Relaxed crystal structures

PbZr3O2 (P63/mmc), relaxed in r2SCAN+rVV10:
{"group": "P6_3/mmc", "cell": {"a": 3.547, "c": 20.419}, "sites": [["Pb", "2a", 0, 0, 0], ["Zr", "2c", "1/3", "2/3", 0.25], ["Zr", "4f", "1/3", "2/3", 0.6234], ["O", "4f", "1/3", "2/3", 0.1413]]}

PbZr3O2 (P63/mmc), relaxed in r2SCAN+rVV10:
{"group": "P6_3/mmc", "cell": {"a": 3.306, "c": 19.999}, "sites": [["Zr", "2a", 0, 0, 0], ["Zr", "4f", "1/3", "2/3", 0.1274], ["Pb", "2b", 0, 0, 0.25], ["O", "4f", "1/3", "2/3", 0.5594]]}

PbZr3O2 (Immm), relaxed in r2SCAN+rVV10:
{"group": "Immm", "cell": {"a": 4.48, "b": 11.053, "c": 4.029}, "sites": [["Zr", "2a", 0, 0, 0], ["Zr", "4h", 0, 0.2829, 0.5], ["Pb", "2d", 0.5, 0, 0.5], ["O", "4g", 0, 0.2068, 0]]}

PbZr3O2 (P-4m2), relaxed in r2SCAN+rVV10:
{"group": "P-4m2", "cell": {"a": 3.662, "c": 90.763}, "sites": [["Zr", "1a", 0, 0, 0], ["Zr", "2f", 0.5, 0.5, 0.0284], ["Zr", "2e", 0, 0, 0.0568], ["Zr", "2f", 0.5, 0.5, 0.0852], ["Zr", "2e", 0, 0, 0.1135], ["Zr", "2f", 0.5, 0.5, 0.1417], ["Zr", "2e", 0, 0, 0.1685], ["Pb", "2f", 0.5, 0.5, 0.1889], ["Zr", "2e", 0, 0, 0.2059], ["Zr", "2f", 0.5, 0.5, 0.2243], ["Pb", "2e", 0, 0, 0.2424], ["Zr", "2f", 0.5, 0.5, 0.2607], ["Zr", "2e", 0, 0, 0.2796], ["Pb", "2f", 0.5, 0.5, 0.2977], ["Zr", "2e", 0, 0, 0.3158], ["Zr", "2f", 0.5, 0.5, 0.3347], ["Pb", "2e", 0, 0, 0.3529], ["Zr", "2f", 0.5, 0.5, 0.371], ["Zr", "2e", 0, 0, 0.3899], ["Pb", "2f", 0.5, 0.5, 0.408], ["Zr", "2e", 0, 0, 0.4262], ["Zr", "2f", 0.5, 0.5, 0.4451], ["Pb", "2e", 0, 0, 0.4629], ["Zr", "2f", 0.5, 0.5, 0.4811], ["Zr", "1d", 0, 0, 0.5], ["O", "2g", 0, 0.5, 0.0172], ["O", "2g", 0, 0.5, 0.0456], ["O", "2g", 0, 0.5, 0.0739], ["O", "2g", 0, 0.5, 0.102], ["O", "2g", 0, 0.5, 0.1298], ["O", "2g", 0, 0.5, 0.1572], ["O", "2g", 0, 0.5, 0.9888], ["O", "2g", 0, 0.5, 0.9603], ["O", "2g", 0, 0.5, 0.9318], ["O", "2g", 0, 0.5, 0.9033], ["O", "2g", 0, 0.5, 0.8747], ["O", "2g", 0, 0.5, 0.846]]}

Zr2Pb (I4/mmm), relaxed in r2SCAN+rVV10:
{"group": "I4/mmm", "cell": {"a": 3.748, "c": 9.8}, "sites": [["Pb", "2a", 0, 0, 0], ["Zr", "4e", 0, 0, 0.336]]}

PbZr3O2 (P-4m2), relaxed in r2SCAN+rVV10:
{"group": "P-4m2", "cell": {"a": 3.654, "c": 91.956}, "sites": [["Zr", "1a", 0, 0, 0], ["Zr", "2f", 0.5, 0.5, 0.0281], ["Zr", "2e", 0, 0, 0.0562], ["Zr", "2f", 0.5, 0.5, 0.0842], ["Zr", "2e", 0, 0, 0.1123], ["Zr", "2f", 0.5, 0.5, 0.1402], ["Zr", "2e", 0, 0, 0.1671], ["Zr", "2f", 0.5, 0.5, 0.1922], ["Pb", "2e", 0, 0, 0.2104], ["Zr", "2f", 0.5, 0.5, 0.2273], ["Zr", "2e", 0, 0, 0.246], ["Pb", "2f", 0.5, 0.5, 0.264], ["Zr", "2e", 0, 0, 0.2819], ["Zr", "2f", 0.5, 0.5, 0.3006], ["Pb", "2e", 0, 0, 0.3185], ["Zr", "2f", 0.5, 0.5, 0.3364], ["Zr", "2e", 0, 0, 0.3551], ["Pb", "2f", 0.5, 0.5, 0.373], ["Zr", "2e", 0, 0, 0.3909], ["Zr", "2f", 0.5, 0.5, 0.4096], ["Pb", "2e", 0, 0, 0.4276], ["Zr", "2f", 0.5, 0.5, 0.4455], ["Zr", "2e", 0, 0, 0.4641], ["Pb", "2f", 0.5, 0.5, 0.4809], ["Zr", "1d", 0, 0, 0.5], ["O", "2g", 0, 0.5, 0.017], ["O", "2g", 0, 0.5, 0.0451], ["O", "2g", 0, 0.5, 0.0731], ["O", "2g", 0, 0.5, 0.1011], ["O", "2g", 0, 0.5, 0.1288], ["O", "2g", 0, 0.5, 0.1563], ["O", "2g", 0, 0.5, 0.9889], ["O", "2g", 0, 0.5, 0.9608], ["O", "2g", 0, 0.5, 0.9327], ["O", "2g", 0, 0.5, 0.9046], ["O", "2g", 0, 0.5, 0.8764], ["O", "2g", 0, 0.5, 0.8482]]}

PbZr3O2 (Pc), relaxed in r2SCAN+rVV10:
{"group": "Pc", "cell": {"a": 44.54, "b": 5.27, "c": 5.297, "beta": 92.59}, "sites": [["Zr", "2a", 0, 0.7707, 0.165], ["O", "2a", 0.0211, 0.5054, 0.4197], ["O", "2a", 0.029, 0.9977, 0.4336], ["Zr", "2a", 0.0505, 0.7138, 0.6911], ["O", "2a", 0.0745, 0.4124, 0.5363], ["O", "2a", 0.0901, 0.0869, 0.1986], ["Zr", "2a", 0.1134, 0.79, 0.0466], ["O", "2a", 0.1334, 0.5078, 0.2965], ["O", "2a", 0.1448, 0.9926, 0.3262], ["Zr", "2a", 0.1642, 0.7102, 0.5756], ["O", "2a", 0.1884, 0.4192, 0.4189], ["O", "2a", 0.2035, 0.0835, 0.0912], ["Zr", "2a", 0.2271, 0.7883, 0.9331], ["O", "2a", 0.2494, 0.489, 0.1758], ["O", "2a", 0.257, 0.9847, 0.2172], ["Zr", "2a", 0.2798, 0.7223, 0.459], ["O", "2a", 0.3082, 0.5374, 0.2005], ["O", "2a", 0.3132, 0.0499, 0.1121], ["Zr", "2a", 0.3346, 0.7526, 0.9226], ["Pb", "2a", 0.377, 0.7458, 0.4316], ["Zr", "2a", 0.4105, 0.7527, 0.9435], ["Zr", "2a", 0.4479, 0.7495, 0.4575], ["Pb", "2a", 0.484, 0.7497, 0.9715], ["Zr", "2a", 0.5207, 0.7511, 0.4856], ["Zr", "2a", 0.5587, 0.7468, 1], ["Pb", "2a", 0.5942, 0.7559, 0.5134], ["Zr", "2a", 0.6306, 0.7422, 1.0272], ["Zr", "2a", 0.6677, 0.7782, 0.5414], ["Zr", "2a", 0.7048, 0.742, 0.0555], ["Pb", "2a", 0.7412, 0.7562, 0.5693], ["Zr", "2a", 0.7766, 0.7465, 0.0827], ["Zr", "2a", 0.8146, 0.7518, 0.5972], ["Pb", "2a", 0.8513, 0.7482, 0.1111], ["Zr", "2a", 0.8875, 0.7524, 0.625], ["Zr", "2a", 0.9249, 0.7458, 0.139], ["Pb", "2a", 0.9584, 0.7537, 0.6515]]}

PbZr3O2 (C2/m), relaxed in r2SCAN+rVV10:
{"group": "C2/m", "cell": {"a": 12.812, "b": 3.617, "c": 11.41, "beta": 126.82}, "sites": [["Zr", "4i", 0.1933, 0, 0.5645], ["Zr", "4i", 0.3323, 0, 0.9492], ["Zr", "4i", 0.4448, 0, 0.3261], ["O", "4i", 0.2683, 0, 0.0866], ["O", "4i", 0.1663, 0, 0.7271], ["Pb", "4i", 0.0693, 0, 0.211]]}

PbZr3O2 (Cmcm), relaxed in r2SCAN+rVV10:
{"group": "Cmcm", "cell": {"a": 8.134, "b": 10.407, "c": 5.086}, "sites": [["Pb", "4c", 0, 0.6935, 0.25], ["O", "8e", 0.1639, 0, 0], ["Zr", "4c", 0, 0.1062, 0.25], ["Zr", "8g", 0.2967, 0.8728, 0.25]]}

PbZr3O2 (Pc), relaxed in r2SCAN+rVV10:
{"group": "Pc", "cell": {"a": 36.99, "b": 5.283, "c": 5.309, "beta": 92.62}, "sites": [["Zr", "2a", 0, 0.7714, 0.165], ["O", "2a", 0.0249, 0.5054, 0.4195], ["O", "2a", 0.0345, 0.9975, 0.4337], ["Zr", "2a", 0.0606, 0.7131, 0.6912], ["O", "2a", 0.0891, 0.4126, 0.5356], ["O", "2a", 0.1078, 0.0857, 0.1997], ["Zr", "2a", 0.1362, 0.79, 0.0473], ["O", "2a", 0.1599, 0.508, 0.2971], ["O", "2a", 0.1736, 0.9921, 0.3268], ["Zr", "2a", 0.1972, 0.71, 0.5766], ["O", "2a", 0.2257, 0.4145, 0.424], ["O", "2a", 0.2443, 0.0874, 0.0883], ["Zr", "2a", 0.2729, 0.7867, 0.9327], ["O", "2a", 0.2991, 0.5025, 0.1904], ["O", "2a", 0.3085, 0.9945, 0.2047], ["Zr", "2a", 0.3335, 0.7292, 0.4591], ["Pb", "2a", 0.3839, 0.7461, 0.9725], ["Zr", "2a", 0.4242, 0.7541, 0.485], ["Zr", "2a", 0.4692, 0.7486, 0.9991], ["Pb", "2a", 0.5126, 0.7501, 0.5131], ["Zr", "2a", 0.5567, 0.7511, 0.0271], ["Zr", "2a", 0.6024, 0.7467, 0.5417], ["Pb", "2a", 0.6449, 0.7556, 0.0551], ["Zr", "2a", 0.6887, 0.7426, 0.569], ["Zr", "2a", 0.7333, 0.7776, 0.0832], ["Zr", "2a", 0.7775, 0.7428, 0.5973], ["Pb", "2a", 0.8218, 0.7546, 0.1114], ["Zr", "2a", 0.8642, 0.7491, 0.625], ["Zr", "2a", 0.9094, 0.7448, 0.1392], ["Pb", "2a", 0.9496, 0.7549, 0.6517]]}

PbZr3O2 (C2/m), relaxed in r2SCAN+rVV10:
{"group": "C2/m", "cell": {"a": 11.964, "b": 3.192, "c": 11.218, "beta": 109.78}, "sites": [["Pb", "4i", 0.1679, 0, 0.116], ["Zr", "4i", 0.1282, 0, 0.3772], ["Zr", "4i", 0.3934, 0, 0.3751], ["Zr", "4i", 0.4475, 0, 0.1306], ["O", "4i", 0.0621, 0, 0.7352], ["O", "4i", 0.2183, 0, 0.5841]]}

PbZr3O2 (C2/m), relaxed in r2SCAN:
{"group": "C2/m", "cell": {"a": 12.013, "b": 3.2, "c": 11.254, "beta": 109.75}, "sites": [["Pb", "4i", 0.1675, 0, 0.1156], ["Zr", "4i", 0.1282, 0, 0.3775], ["Zr", "4i", 0.3936, 0, 0.3752], ["Zr", "4i", 0.4478, 0, 0.1313], ["O", "4i", 0.0616, 0, 0.7346], ["O", "4i", 0.2179, 0, 0.5839]]}
